Relaxed structures from a DFT study of an adlayer of Al(CH3) on Mo(111)

They can include metastable forms and reference structures, such as a clean host or a free molecule. Learned potentials proposed many of the starting structures, and made any amorphous part.

A slab (AlCH3Mo84), relaxed in rev-vdW-DF2 with the first 42 atoms held:
89
Lattice="11.7814 0 0 -5.8907 10.203 0 0 0 30" pbc="T T F"
Mo 9.257 0.486 6
Mo 1.683 1.943 6
Mo 5.891 3.401 6
Mo -1.683 4.859 6
Mo 2.525 6.316 6
Mo 6.732 7.774 6
Mo -0.841 9.231 6
Mo 6.732 0.972 6.909
Mo -0.841 2.429 6.909
Mo 3.366 3.887 6.909
Mo 7.574 5.344 6.909
Mo 0 6.802 6.909
Mo 4.208 8.26 6.909
Mo -3.366 9.717 6.909
Mo 0 0 7.818
Mo 4.208 1.458 7.818
Mo 8.415 2.915 7.818
Mo 0.842 4.373 7.818
Mo 5.049 5.83 7.818
Mo -2.525 7.288 7.818
Mo 1.683 8.745 7.818
Mo 9.257 0.486 8.727
Mo 1.683 1.943 8.727
Mo 5.891 3.401 8.727
Mo -1.683 4.859 8.727
Mo 2.525 6.316 8.727
Mo 6.732 7.774 8.727
Mo -0.841 9.231 8.727
Mo 6.732 0.972 9.636
Mo -0.841 2.429 9.636
Mo 3.366 3.887 9.636
Mo 7.574 5.344 9.636
Mo 0 6.802 9.636
Mo 4.208 8.26 9.636
Mo -3.366 9.717 9.636
Mo 0 0 10.545
Mo 4.208 1.458 10.545
Mo 8.415 2.915 10.545
Mo 0.842 4.373 10.545
Mo 5.049 5.83 10.545
Mo -2.525 7.288 10.545
Mo 1.683 8.745 10.545
Mo 6.73 7.774 11.447
Mo 9.255 0.489 11.47
Mo 1.683 1.946 11.468
Mo 5.888 3.399 11.469
Mo -1.682 4.853 11.467
Mo 2.523 6.319 11.47
Mo -0.835 9.235 11.468
Mo 6.732 0.964 12.404
Mo -0.849 2.426 12.405
Mo 3.365 3.881 12.4
Mo 7.58 5.33 12.383
Mo 0.003 6.801 12.397
Mo 4.196 8.259 12.393
Mo -3.359 9.719 12.384
Mo -2.514 7.282 13.249
Mo -0.001 0.006 13.287
Mo 4.192 1.442 13.296
Mo 8.4 2.928 13.299
Mo 0.835 4.379 13.289
Mo 5.045 5.824 13.286
Mo 1.692 8.742 13.307
Mo 6.747 7.766 14.118
Mo 9.254 0.488 14.3
Mo 1.664 1.951 14.291
Mo 5.868 3.387 14.289
Mo -1.697 4.884 14.287
Mo 2.533 6.321 14.3
Mo -0.856 9.203 14.281
Mo 6.714 0.961 15.023
Mo -0.869 2.46 15.026
Mo 3.342 3.866 15.021
Mo -0.013 6.805 15.028
Mo -3.383 9.685 15.047
Mo 7.56 5.371 15.051
Mo 4.23 8.256 15.072
Mo 4.185 1.448 15.748
Mo 8.381 2.913 15.749
Mo 0.831 4.383 15.739
Mo 0.001 0.02 15.759
Mo 5.045 5.8 15.762
Mo 1.668 8.747 15.76
Mo -2.515 7.281 15.875
Al 6.787 7.761 16.739
C -3.249 7.411 18.036
H -2.823 6.404 18.223
H -2.502 8.198 18.259
H -4.026 7.531 18.818

A slab (AlCH3Mo84), relaxed in rev-vdW-DF2 with the first 42 atoms held:
89
Lattice="11.7814 0 0 -5.8907 10.203 0 0 0 30" pbc="T T F"
Mo 9.257 0.486 6
Mo 1.683 1.943 6
Mo 5.891 3.401 6
Mo -1.683 4.859 6
Mo 2.525 6.316 6
Mo 6.732 7.774 6
Mo -0.841 9.231 6
Mo 6.732 0.972 6.909
Mo -0.841 2.429 6.909
Mo 3.366 3.887 6.909
Mo 7.574 5.344 6.909
Mo 0 6.802 6.909
Mo 4.208 8.26 6.909
Mo -3.366 9.717 6.909
Mo 0 0 7.818
Mo 4.208 1.458 7.818
Mo 8.415 2.915 7.818
Mo 0.842 4.373 7.818
Mo 5.049 5.83 7.818
Mo -2.525 7.288 7.818
Mo 1.683 8.745 7.818
Mo 9.257 0.486 8.727
Mo 1.683 1.943 8.727
Mo 5.891 3.401 8.727
Mo -1.683 4.859 8.727
Mo 2.525 6.316 8.727
Mo 6.732 7.774 8.727
Mo -0.841 9.231 8.727
Mo 6.732 0.972 9.636
Mo -0.841 2.429 9.636
Mo 3.366 3.887 9.636
Mo 7.574 5.344 9.636
Mo 0 6.802 9.636
Mo 4.208 8.26 9.636
Mo -3.366 9.717 9.636
Mo 0 0 10.545
Mo 4.208 1.458 10.545
Mo 8.415 2.915 10.545
Mo 0.842 4.373 10.545
Mo 5.049 5.83 10.545
Mo -2.525 7.288 10.545
Mo 1.683 8.745 10.545
Mo 5.888 3.402 11.448
Mo 9.258 0.481 11.467
Mo 1.681 1.947 11.47
Mo -1.676 4.862 11.468
Mo 2.523 6.319 11.47
Mo 6.732 7.776 11.468
Mo -0.844 9.229 11.469
Mo 6.739 0.958 12.383
Mo -0.839 2.428 12.397
Mo 3.355 3.886 12.393
Mo 7.581 5.346 12.385
Mo 0 6.795 12.404
Mo 4.201 8.257 12.405
Mo -3.368 9.712 12.4
Mo 8.426 2.91 13.249
Mo 11.775 0.006 13.288
Mo 4.204 1.451 13.286
Mo 0.851 4.369 13.307
Mo 5.047 5.836 13.287
Mo -2.54 7.272 13.295
Mo 1.668 8.758 13.298
Mo 5.906 3.393 14.119
Mo 9.243 0.511 14.286
Mo 1.691 1.948 14.3
Mo -1.697 4.831 14.28
Mo 2.522 6.318 14.3
Mo 6.714 7.782 14.29
Mo -0.864 9.217 14.288
Mo -0.854 2.433 15.028
Mo 7.557 5.312 15.047
Mo -0.018 6.792 15.022
Mo 4.18 8.29 15.025
Mo -3.39 9.696 15.021
Mo 6.719 0.998 15.051
Mo 3.388 3.883 15.073
Mo 11.77 0.01 15.739
Mo -2.547 7.279 15.748
Mo 1.649 8.743 15.749
Mo 4.203 1.426 15.762
Mo 0.826 4.374 15.761
Mo 5.049 5.852 15.759
Mo 8.424 2.908 15.874
Al 5.946 3.387 16.739
C 7.702 3.038 18.032
H 8.126 2.03 18.22
H 8.453 3.823 18.249
H 6.927 3.164 18.815

A slab (AlCH3Mo84), relaxed in rev-vdW-DF2 with the first 42 atoms held:
89
Lattice="11.7814 0 0 -5.8907 10.203 0 0 0 30" pbc="T T F"
Mo 9.257 0.486 6
Mo 1.683 1.943 6
Mo 5.891 3.401 6
Mo -1.683 4.859 6
Mo 2.525 6.316 6
Mo 6.732 7.774 6
Mo -0.841 9.231 6
Mo 6.732 0.972 6.909
Mo -0.841 2.429 6.909
Mo 3.366 3.887 6.909
Mo 7.574 5.344 6.909
Mo 0 6.802 6.909
Mo 4.208 8.26 6.909
Mo -3.366 9.717 6.909
Mo 0 0 7.818
Mo 4.208 1.458 7.818
Mo 8.415 2.915 7.818
Mo 0.842 4.373 7.818
Mo 5.049 5.83 7.818
Mo -2.525 7.288 7.818
Mo 1.683 8.745 7.818
Mo 9.257 0.486 8.727
Mo 1.683 1.943 8.727
Mo 5.891 3.401 8.727
Mo -1.683 4.859 8.727
Mo 2.525 6.316 8.727
Mo 6.732 7.774 8.727
Mo -0.841 9.231 8.727
Mo 6.732 0.972 9.636
Mo -0.841 2.429 9.636
Mo 3.366 3.887 9.636
Mo 7.574 5.344 9.636
Mo 0 6.802 9.636
Mo 4.208 8.26 9.636
Mo -3.366 9.717 9.636
Mo 0 0 10.545
Mo 4.208 1.458 10.545
Mo 8.415 2.915 10.545
Mo 0.842 4.373 10.545
Mo 5.049 5.83 10.545
Mo -2.525 7.288 10.545
Mo 1.683 8.745 10.545
Mo 9.258 0.487 11.465
Mo 1.682 1.944 11.462
Mo 5.895 3.401 11.466
Mo -1.685 4.865 11.466
Mo 2.524 6.315 11.466
Mo 6.73 7.77 11.467
Mo -0.842 9.232 11.465
Mo 6.734 0.969 12.395
Mo -0.852 2.43 12.396
Mo 3.37 3.888 12.395
Mo 7.572 5.34 12.402
Mo -0.006 6.801 12.395
Mo 4.206 8.252 12.393
Mo -3.365 9.704 12.397
Mo 4.212 1.455 13.289
Mo 8.429 2.918 13.293
Mo 0.833 4.382 13.293
Mo 5.036 5.811 13.293
Mo -2.542 7.303 13.295
Mo 1.679 8.744 13.275
Mo 5.879 10.195 13.29
Mo 1.676 1.94 14.204
Mo 9.245 0.494 14.298
Mo 5.898 3.396 14.3
Mo -1.696 4.869 14.3
Mo 2.525 6.316 14.3
Mo 6.721 7.762 14.301
Mo -0.85 9.223 14.303
Mo 6.755 0.966 15.016
Mo 7.566 5.341 15.027
Mo -0.017 6.827 15.017
Mo 4.187 8.235 15.013
Mo -0.817 2.425 15.058
Mo 3.344 3.856 15.058
Mo -3.386 9.744 15.059
Mo 1.675 8.744 15.734
Mo 4.269 1.439 15.75
Mo 8.416 2.921 15.753
Mo 0.808 4.442 15.75
Mo 5.039 5.818 15.751
Mo -2.547 7.288 15.752
Mo 5.829 10.144 15.753
Al 1.674 1.942 16.861
C 1.625 1.929 18.849
H 0.973 1.123 19.219
H 1.241 2.885 19.236
H 2.634 1.771 19.262

A slab (Al3C3H9Mo84), relaxed in rev-vdW-DF2 with the first 42 atoms held:
99
Lattice="11.7814 0 0 -5.8907 10.203 0 0 0 30" pbc="T T F"
Mo 9.257 0.486 6
Mo 1.683 1.943 6
Mo 5.891 3.401 6
Mo -1.683 4.859 6
Mo 2.525 6.316 6
Mo 6.732 7.774 6
Mo -0.841 9.231 6
Mo 6.732 0.972 6.909
Mo -0.841 2.429 6.909
Mo 3.366 3.887 6.909
Mo 7.574 5.344 6.909
Mo 0 6.802 6.909
Mo 4.208 8.26 6.909
Mo -3.366 9.717 6.909
Mo 0 0 7.818
Mo 4.208 1.458 7.818
Mo 8.415 2.915 7.818
Mo 0.842 4.373 7.818
Mo 5.049 5.83 7.818
Mo -2.525 7.288 7.818
Mo 1.683 8.745 7.818
Mo 9.257 0.486 8.727
Mo 1.683 1.943 8.727
Mo 5.891 3.401 8.727
Mo -1.683 4.859 8.727
Mo 2.525 6.316 8.727
Mo 6.732 7.774 8.727
Mo -0.841 9.231 8.727
Mo 6.732 0.972 9.636
Mo -0.841 2.429 9.636
Mo 3.366 3.887 9.636
Mo 7.574 5.344 9.636
Mo 0 6.802 9.636
Mo 4.208 8.26 9.636
Mo -3.366 9.717 9.636
Mo 0 0 10.545
Mo 4.208 1.458 10.545
Mo 8.415 2.915 10.545
Mo 0.842 4.373 10.545
Mo 5.049 5.83 10.545
Mo -2.525 7.288 10.545
Mo 1.683 8.745 10.545
Mo 9.256 0.489 11.453
Mo 1.688 1.943 11.456
Mo 5.893 3.396 11.476
Mo -1.686 4.861 11.473
Mo 2.521 6.314 11.468
Mo 6.732 7.773 11.455
Mo -0.847 9.228 11.472
Mo 6.718 0.967 12.383
Mo -0.848 2.436 12.377
Mo 3.371 3.891 12.375
Mo 7.573 5.332 12.384
Mo -0.003 6.797 12.393
Mo 4.199 8.243 12.372
Mo -3.354 9.713 12.39
Mo 4.219 1.448 13.313
Mo 8.415 2.932 13.31
Mo 0.828 4.373 13.272
Mo 5.019 5.818 13.271
Mo -2.523 7.293 13.315
Mo 1.681 8.728 13.266
Mo 5.888 10.201 13.292
Mo 9.24 0.467 14.101
Mo 1.678 1.956 14.107
Mo 6.722 7.751 14.114
Mo 2.504 6.308 14.249
Mo 5.882 3.427 14.265
Mo -1.655 4.851 14.27
Mo -0.821 9.229 14.278
Mo 0.021 6.793 15.033
Mo 6.79 0.955 15.054
Mo -0.848 2.429 15.113
Mo 3.334 3.863 15.056
Mo 7.544 5.393 15.055
Mo 4.201 8.25 15.085
Mo -3.357 9.72 15.133
Mo 11.773 -0.001 15.801
Mo 4.226 1.495 15.783
Mo 8.381 2.918 15.772
Mo -2.533 7.261 15.784
Mo 0.827 4.387 15.89
Mo 5.016 5.806 15.878
Mo 1.659 8.721 15.879
Al 9.238 0.4 16.741
Al 1.645 2.005 16.74
Al 6.631 7.745 16.746
C 1.022 3.693 18.049
C 5.46 6.356 18.035
C 2.132 9.263 18.04
H -0.038 3.955 18.242
H 5.748 5.299 18.216
H 4.38 6.503 18.246
H 1.046 9.401 18.223
H 1.682 4.555 18.279
H 2.431 8.222 18.278
H 1.266 2.933 18.817
H 5.984 6.93 18.825
H 2.626 9.884 18.813

A slab (Al3C3H9Mo84), relaxed in rev-vdW-DF2 with the first 42 atoms held:
99
Lattice="11.7814 0 0 -5.8907 10.203 0 0 0 30" pbc="T T F"
Mo 9.257 0.486 6
Mo 1.683 1.943 6
Mo 5.891 3.401 6
Mo -1.683 4.859 6
Mo 2.525 6.316 6
Mo 6.732 7.774 6
Mo -0.841 9.231 6
Mo 6.732 0.972 6.909
Mo -0.841 2.429 6.909
Mo 3.366 3.887 6.909
Mo 7.574 5.344 6.909
Mo 0 6.802 6.909
Mo 4.208 8.26 6.909
Mo -3.366 9.717 6.909
Mo 0 0 7.818
Mo 4.208 1.458 7.818
Mo 8.415 2.915 7.818
Mo 0.842 4.373 7.818
Mo 5.049 5.83 7.818
Mo -2.525 7.288 7.818
Mo 1.683 8.745 7.818
Mo 9.257 0.486 8.727
Mo 1.683 1.943 8.727
Mo 5.891 3.401 8.727
Mo -1.683 4.859 8.727
Mo 2.525 6.316 8.727
Mo 6.732 7.774 8.727
Mo -0.841 9.231 8.727
Mo 6.732 0.972 9.636
Mo -0.841 2.429 9.636
Mo 3.366 3.887 9.636
Mo 7.574 5.344 9.636
Mo 0 6.802 9.636
Mo 4.208 8.26 9.636
Mo -3.366 9.717 9.636
Mo 0 0 10.545
Mo 4.208 1.458 10.545
Mo 8.415 2.915 10.545
Mo 0.842 4.373 10.545
Mo 5.049 5.83 10.545
Mo -2.525 7.288 10.545
Mo 1.683 8.745 10.545
Mo 9.256 0.482 11.472
Mo 1.681 1.945 11.454
Mo 5.897 3.399 11.455
Mo -1.684 4.854 11.476
Mo 2.523 6.322 11.47
Mo 6.73 7.778 11.47
Mo -0.843 9.226 11.455
Mo 6.743 0.965 12.388
Mo -0.855 2.431 12.384
Mo 3.359 3.896 12.37
Mo 7.581 5.352 12.376
Mo -0.001 6.789 12.377
Mo 4.206 8.257 12.397
Mo -3.374 9.704 12.38
Mo 4.206 1.455 13.292
Mo 8.424 2.906 13.317
Mo 0.844 4.397 13.28
Mo 5.042 5.829 13.264
Mo -2.551 7.273 13.279
Mo 1.676 8.745 13.312
Mo 5.891 10.197 13.301
Mo 1.669 1.963 14.106
Mo 5.892 3.405 14.104
Mo -0.862 9.205 14.113
Mo 9.245 0.481 14.28
Mo -1.665 4.876 14.258
Mo 2.542 6.303 14.257
Mo 6.727 7.747 14.264
Mo 4.213 8.23 15.025
Mo 6.737 0.966 15.137
Mo -0.79 2.427 15.057
Mo 3.37 3.885 15.09
Mo 7.55 5.309 15.06
Mo -0.02 6.823 15.06
Mo -3.377 9.706 15.1
Mo 11.746 0.009 15.772
Mo 4.196 1.452 15.804
Mo 8.428 2.939 15.787
Mo 1.673 8.714 15.783
Mo 0.831 4.403 15.881
Mo 5.039 5.842 15.874
Mo -2.552 7.258 15.89
Al 1.704 2.022 16.741
Al 5.821 3.458 16.742
Al -0.909 9.176 16.741
C 1.061 3.708 18.035
C 5.257 5.178 18.043
C -2.127 7.845 18.042
H -0.002 3.987 18.199
H 5.913 6.054 18.225
H -3.208 8.011 18.226
H 1.726 4.562 18.276
H 4.206 5.431 18.285
H -1.852 6.79 18.257
H 1.272 2.952 18.817
H 5.557 4.439 18.814
H -1.615 8.437 18.826

A slab (Al3C3H9Mo84), relaxed in rev-vdW-DF2 with the first 42 atoms held:
99
Lattice="11.7814 0 0 -5.8907 10.203 0 0 0 30" pbc="T T F"
Mo 9.257 0.486 6
Mo 1.683 1.943 6
Mo 5.891 3.401 6
Mo -1.683 4.859 6
Mo 2.525 6.316 6
Mo 6.732 7.774 6
Mo -0.841 9.231 6
Mo 6.732 0.972 6.909
Mo -0.841 2.429 6.909
Mo 3.366 3.887 6.909
Mo 7.574 5.344 6.909
Mo 0 6.802 6.909
Mo 4.208 8.26 6.909
Mo -3.366 9.717 6.909
Mo 0 0 7.818
Mo 4.208 1.458 7.818
Mo 8.415 2.915 7.818
Mo 0.842 4.373 7.818
Mo 5.049 5.83 7.818
Mo -2.525 7.288 7.818
Mo 1.683 8.745 7.818
Mo 9.257 0.486 8.727
Mo 1.683 1.943 8.727
Mo 5.891 3.401 8.727
Mo -1.683 4.859 8.727
Mo 2.525 6.316 8.727
Mo 6.732 7.774 8.727
Mo -0.841 9.231 8.727
Mo 6.732 0.972 9.636
Mo -0.841 2.429 9.636
Mo 3.366 3.887 9.636
Mo 7.574 5.344 9.636
Mo 0 6.802 9.636
Mo 4.208 8.26 9.636
Mo -3.366 9.717 9.636
Mo 0 0 10.545
Mo 4.208 1.458 10.545
Mo 8.415 2.915 10.545
Mo 0.842 4.373 10.545
Mo 5.049 5.83 10.545
Mo -2.525 7.288 10.545
Mo 1.683 8.745 10.545
Mo 9.259 0.49 11.472
Mo 1.679 1.937 11.455
Mo 5.895 3.4 11.472
Mo -1.685 4.857 11.455
Mo 2.527 6.313 11.454
Mo 6.728 7.775 11.474
Mo -0.841 9.234 11.47
Mo 6.733 0.968 12.396
Mo -0.85 2.418 12.39
Mo 3.377 3.881 12.379
Mo 7.566 5.343 12.379
Mo -0.01 6.811 12.371
Mo 4.213 8.266 12.379
Mo -3.359 9.706 12.375
Mo 4.21 1.461 13.275
Mo 8.415 2.904 13.313
Mo 0.839 4.369 13.291
Mo 5.061 5.817 13.309
Mo -2.524 7.314 13.277
Mo 1.668 8.748 13.266
Mo 5.872 10.194 13.316
Mo 1.692 1.929 14.11
Mo -1.699 4.871 14.112
Mo 2.516 6.328 14.104
Mo 9.238 0.463 14.279
Mo 5.867 3.371 14.266
Mo 6.76 7.761 14.253
Mo -0.843 9.242 14.254
Mo 6.707 0.947 15.035
Mo -0.852 2.411 15.136
Mo 3.369 3.883 15.108
Mo 7.62 5.335 15.052
Mo -0.007 6.801 15.091
Mo 4.165 8.199 15.052
Mo -3.375 9.746 15.062
Mo 8.382 2.924 15.784
Mo 0.833 4.37 15.804
Mo 5.06 5.844 15.777
Mo 5.891 10.154 15.782
Mo 4.209 1.452 15.894
Mo -2.553 7.31 15.881
Mo 1.661 8.76 15.872
Al 1.736 1.933 16.74
Al -1.669 4.944 16.744
Al 2.451 6.36 16.745
C -2.296 6.637 18.037
C 1.901 8.085 18.037
C 3.501 1.616 18.05
H 3.945 0.618 18.25
H -3.356 6.912 18.218
H 2.56 8.961 18.21
H 4.234 2.417 18.27
H -1.631 7.497 18.253
H 0.851 8.342 18.281
H 2.714 1.731 18.822
H -2.061 5.891 18.823
H 2.202 7.352 18.811

A slab (Al5C5H15Mo84), relaxed in rev-vdW-DF2 with the first 42 atoms held:
109
Lattice="11.7814 0 0 -5.8907 10.203 0 0 0 30" pbc="T T F"
Mo 9.257 0.486 6
Mo 1.683 1.943 6
Mo 5.891 3.401 6
Mo -1.683 4.859 6
Mo 2.525 6.316 6
Mo 6.732 7.774 6
Mo -0.841 9.231 6
Mo 6.732 0.972 6.909
Mo -0.841 2.429 6.909
Mo 3.366 3.887 6.909
Mo 7.574 5.344 6.909
Mo 0 6.802 6.909
Mo 4.208 8.26 6.909
Mo -3.366 9.717 6.909
Mo 0 0 7.818
Mo 4.208 1.458 7.818
Mo 8.415 2.915 7.818
Mo 0.842 4.373 7.818
Mo 5.049 5.83 7.818
Mo -2.525 7.288 7.818
Mo 1.683 8.745 7.818
Mo 9.257 0.486 8.727
Mo 1.683 1.943 8.727
Mo 5.891 3.401 8.727
Mo -1.683 4.859 8.727
Mo 2.525 6.316 8.727
Mo 6.732 7.774 8.727
Mo -0.841 9.231 8.727
Mo 6.732 0.972 9.636
Mo -0.841 2.429 9.636
Mo 3.366 3.887 9.636
Mo 7.574 5.344 9.636
Mo 0 6.802 9.636
Mo 4.208 8.26 9.636
Mo -3.366 9.717 9.636
Mo 0 0 10.545
Mo 4.208 1.458 10.545
Mo 8.415 2.915 10.545
Mo 0.842 4.373 10.545
Mo 5.049 5.83 10.545
Mo -2.525 7.288 10.545
Mo 1.683 8.745 10.545
Mo 9.26 0.49 11.46
Mo 1.683 1.941 11.477
Mo 5.887 3.405 11.462
Mo -1.687 4.85 11.479
Mo 2.521 6.315 11.456
Mo 6.734 7.773 11.459
Mo -0.841 9.225 11.46
Mo 6.73 0.975 12.37
Mo -0.838 2.433 12.377
Mo 3.357 3.873 12.372
Mo 7.582 5.341 12.383
Mo -0.011 6.782 12.369
Mo 4.211 8.261 12.376
Mo -3.368 9.717 12.371
Mo 0.012 0.001 13.296
Mo 4.191 1.45 13.294
Mo 8.399 2.929 13.311
Mo 0.819 4.351 13.285
Mo 5.047 5.842 13.305
Mo -2.529 7.256 13.294
Mo 1.685 8.754 13.299
Mo 9.274 0.507 14.111
Mo 5.9 3.384 14.118
Mo 2.506 6.292 14.098
Mo 6.747 7.787 14.119
Mo -0.863 9.223 14.103
Mo 1.675 1.95 14.24
Mo -1.709 4.848 14.26
Mo -0.855 2.4 15.073
Mo 3.337 3.907 15.079
Mo 0.025 6.784 15.08
Mo -3.317 9.672 15.099
Mo 6.707 0.989 15.15
Mo 7.558 5.343 15.174
Mo 4.216 8.3 15.187
Mo 5.015 5.854 15.797
Mo 1.68 8.75 15.792
Mo 0.014 0.025 15.904
Mo 4.194 1.409 15.894
Mo 0.808 4.353 15.888
Mo -2.53 7.267 15.918
Mo 8.389 2.916 15.952
Al 9.171 0.536 16.749
Al 5.727 3.411 16.75
Al 2.465 6.278 16.748
Al 6.628 7.821 16.764
Al -0.841 9.113 16.752
H 0.836 0.335 17.993
H 3.57 1.858 18.033
C 1.293 4.875 18.043
H -1.822 6.538 18.007
H 9.229 3.204 18.106
C -1.732 7.649 18.1
C -5.277 9.449 18.138
C 8.87 2.147 18.155
C 4.578 2.333 18.157
H 1.574 3.812 18.209
H 0.221 5.025 18.285
H 9.674 1.66 18.742
H 4.339 3.26 18.709
H -0.777 7.761 18.65
H -4.377 9.107 18.681
H 5.169 1.676 18.81
H 7.955 2.1 18.762
H 1.845 5.434 18.824
H -2.533 8.01 18.763
H 5.642 9.36 18.814

A slab (Al5C5H15Mo84), relaxed in rev-vdW-DF2 with the first 42 atoms held:
109
Lattice="11.7814 0 0 -5.8907 10.203 0 0 0 30" pbc="T T F"
Mo 9.257 0.486 6
Mo 1.683 1.943 6
Mo 5.891 3.401 6
Mo -1.683 4.859 6
Mo 2.525 6.316 6
Mo 6.732 7.774 6
Mo -0.841 9.231 6
Mo 6.732 0.972 6.909
Mo -0.841 2.429 6.909
Mo 3.366 3.887 6.909
Mo 7.574 5.344 6.909
Mo 0 6.802 6.909
Mo 4.208 8.26 6.909
Mo -3.366 9.717 6.909
Mo 0 0 7.818
Mo 4.208 1.458 7.818
Mo 8.415 2.915 7.818
Mo 0.842 4.373 7.818
Mo 5.049 5.83 7.818
Mo -2.525 7.288 7.818
Mo 1.683 8.745 7.818
Mo 9.257 0.486 8.727
Mo 1.683 1.943 8.727
Mo 5.891 3.401 8.727
Mo -1.683 4.859 8.727
Mo 2.525 6.316 8.727
Mo 6.732 7.774 8.727
Mo -0.841 9.231 8.727
Mo 6.732 0.972 9.636
Mo -0.841 2.429 9.636
Mo 3.366 3.887 9.636
Mo 7.574 5.344 9.636
Mo 0 6.802 9.636
Mo 4.208 8.26 9.636
Mo -3.366 9.717 9.636
Mo 0 0 10.545
Mo 4.208 1.458 10.545
Mo 8.415 2.915 10.545
Mo 0.842 4.373 10.545
Mo 5.049 5.83 10.545
Mo -2.525 7.288 10.545
Mo 1.683 8.745 10.545
Mo 9.252 0.487 11.46
Mo 1.683 1.944 11.477
Mo 5.888 3.408 11.478
Mo -1.684 4.856 11.457
Mo 2.526 6.31 11.459
Mo 6.737 7.773 11.463
Mo -0.842 9.232 11.457
Mo 6.722 0.985 12.367
Mo -0.835 2.424 12.37
Mo 3.373 3.876 12.376
Mo 7.566 5.335 12.384
Mo 0.001 6.794 12.374
Mo 4.212 8.254 12.369
Mo -3.374 9.724 12.37
Mo 0 0.013 13.295
Mo 4.2 1.48 13.286
Mo 8.388 2.928 13.292
Mo 0.832 4.355 13.298
Mo 5.064 5.829 13.309
Mo -2.515 7.276 13.303
Mo 1.687 8.734 13.299
Mo 9.257 0.501 14.101
Mo -1.685 4.828 14.118
Mo 2.529 6.28 14.11
Mo 6.708 7.765 14.12
Mo -0.859 9.247 14.095
Mo 1.695 1.937 14.24
Mo 5.888 3.417 14.26
Mo 6.7 0.945 15.086
Mo -0.907 2.393 15.099
Mo 3.343 3.905 15.073
Mo 4.23 8.261 15.146
Mo -3.342 9.72 15.081
Mo 7.569 5.35 15.173
Mo 0.026 6.766 15.183
Mo -2.5 7.295 15.796
Mo 1.68 8.741 15.793
Mo 11.73 0.024 15.898
Mo 4.189 1.48 15.887
Mo 8.377 2.917 15.912
Mo 0.84 4.337 15.904
Mo 5.041 5.838 15.954
Al 2.59 6.356 16.745
Al 6.812 7.899 16.749
Al -0.857 9.287 16.747
Al 9.146 0.54 16.753
Al -1.607 4.916 16.759
H 0.615 0.323 18.033
C 4.417 0.801 18.042
H 7.398 2.671 18.015
H 0.693 3.458 17.989
C 8.322 2.048 18.099
C -0.131 4.206 18.13
H 4.865 4.971 18.117
H 3.355 1.058 18.242
C 4.14 5.822 18.154
C -5.328 9.413 18.166
H 5.066 1.677 18.255
H 7.956 1.161 18.655
H -0.885 3.606 18.674
H 3.31 5.388 18.747
H -4.394 9.192 18.714
H 4.681 0.058 18.821
H 9.037 2.567 18.754
H 0.228 4.994 18.806
H 4.567 6.64 18.752
H 5.598 9.211 18.825

A slab (Al5C5H15Mo84), relaxed in rev-vdW-DF2 with the first 42 atoms held:
109
Lattice="11.7814 0 0 -5.8907 10.203 0 0 0 30" pbc="T T F"
Mo 9.257 0.486 6
Mo 1.683 1.943 6
Mo 5.891 3.401 6
Mo -1.683 4.859 6
Mo 2.525 6.316 6
Mo 6.732 7.774 6
Mo -0.841 9.231 6
Mo 6.732 0.972 6.909
Mo -0.841 2.429 6.909
Mo 3.366 3.887 6.909
Mo 7.574 5.344 6.909
Mo 0 6.802 6.909
Mo 4.208 8.26 6.909
Mo -3.366 9.717 6.909
Mo 0 0 7.818
Mo 4.208 1.458 7.818
Mo 8.415 2.915 7.818
Mo 0.842 4.373 7.818
Mo 5.049 5.83 7.818
Mo -2.525 7.288 7.818
Mo 1.683 8.745 7.818
Mo 9.257 0.486 8.727
Mo 1.683 1.943 8.727
Mo 5.891 3.401 8.727
Mo -1.683 4.859 8.727
Mo 2.525 6.316 8.727
Mo 6.732 7.774 8.727
Mo -0.841 9.231 8.727
Mo 6.732 0.972 9.636
Mo -0.841 2.429 9.636
Mo 3.366 3.887 9.636
Mo 7.574 5.344 9.636
Mo 0 6.802 9.636
Mo 4.208 8.26 9.636
Mo -3.366 9.717 9.636
Mo 0 0 10.545
Mo 4.208 1.458 10.545
Mo 8.415 2.915 10.545
Mo 0.842 4.373 10.545
Mo 5.049 5.83 10.545
Mo -2.525 7.288 10.545
Mo 1.683 8.745 10.545
Mo 9.252 0.475 11.456
Mo 1.687 1.946 11.457
Mo 5.896 3.404 11.452
Mo -1.688 4.855 11.472
Mo 2.527 6.32 11.476
Mo 6.731 7.779 11.476
Mo -0.842 9.224 11.456
Mo 6.734 0.967 12.378
Mo -0.843 2.428 12.372
Mo 3.359 3.896 12.362
Mo 7.571 5.359 12.379
Mo 0.006 6.792 12.376
Mo 4.216 8.244 12.381
Mo -3.373 9.703 12.375
Mo 0 0.007 13.289
Mo 4.223 1.45 13.291
Mo 8.411 2.899 13.312
Mo 0.838 4.385 13.299
Mo 5.054 5.844 13.289
Mo -2.551 7.289 13.3
Mo 1.668 8.727 13.324
Mo 9.262 0.464 14.11
Mo 1.65 1.937 14.103
Mo 5.879 3.412 14.091
Mo -0.845 9.211 14.11
Mo -1.676 4.883 14.183
Mo 2.554 6.287 14.258
Mo 6.718 7.774 14.255
Mo 3.387 3.882 15.075
Mo 7.576 5.338 15.123
Mo -0.068 6.761 15.122
Mo 4.214 8.263 15.059
Mo -3.393 9.743 15.095
Mo -0.819 2.433 15.156
Mo 6.74 0.913 15.275
Mo 4.205 1.465 15.773
Mo 8.39 2.883 15.776
Mo 1.685 8.655 15.798
Mo 11.756 0.024 15.934
Mo 0.882 4.374 15.911
Mo 5.045 5.834 15.895
Mo -2.554 7.346 15.913
Al 1.754 2.02 16.744
Al 5.865 3.434 16.742
Al 9.274 0.483 16.757
Al -0.835 9.193 16.754
Al -1.775 4.78 16.888
H 1.659 4.728 18.041
C 5.28 5.133 18.05
H -3.319 8.056 17.975
C 1.416 3.637 18.118
C -2.221 8.242 18.092
H 5.684 9.311 18.067
C 4.929 10.132 18.141
H 5.947 6 18.242
H 4.227 5.401 18.274
H 2.281 3.249 18.689
H 0.521 3.533 18.745
H -1.788 7.465 18.734
H -2.223 9.194 18.657
H 4.123 9.639 18.722
H 11.222 0.739 18.764
H 5.558 4.393 18.828
C -1.8 4.824 18.892
H -2.736 5.287 19.242
H -1.777 3.791 19.275
H -0.951 5.377 19.327
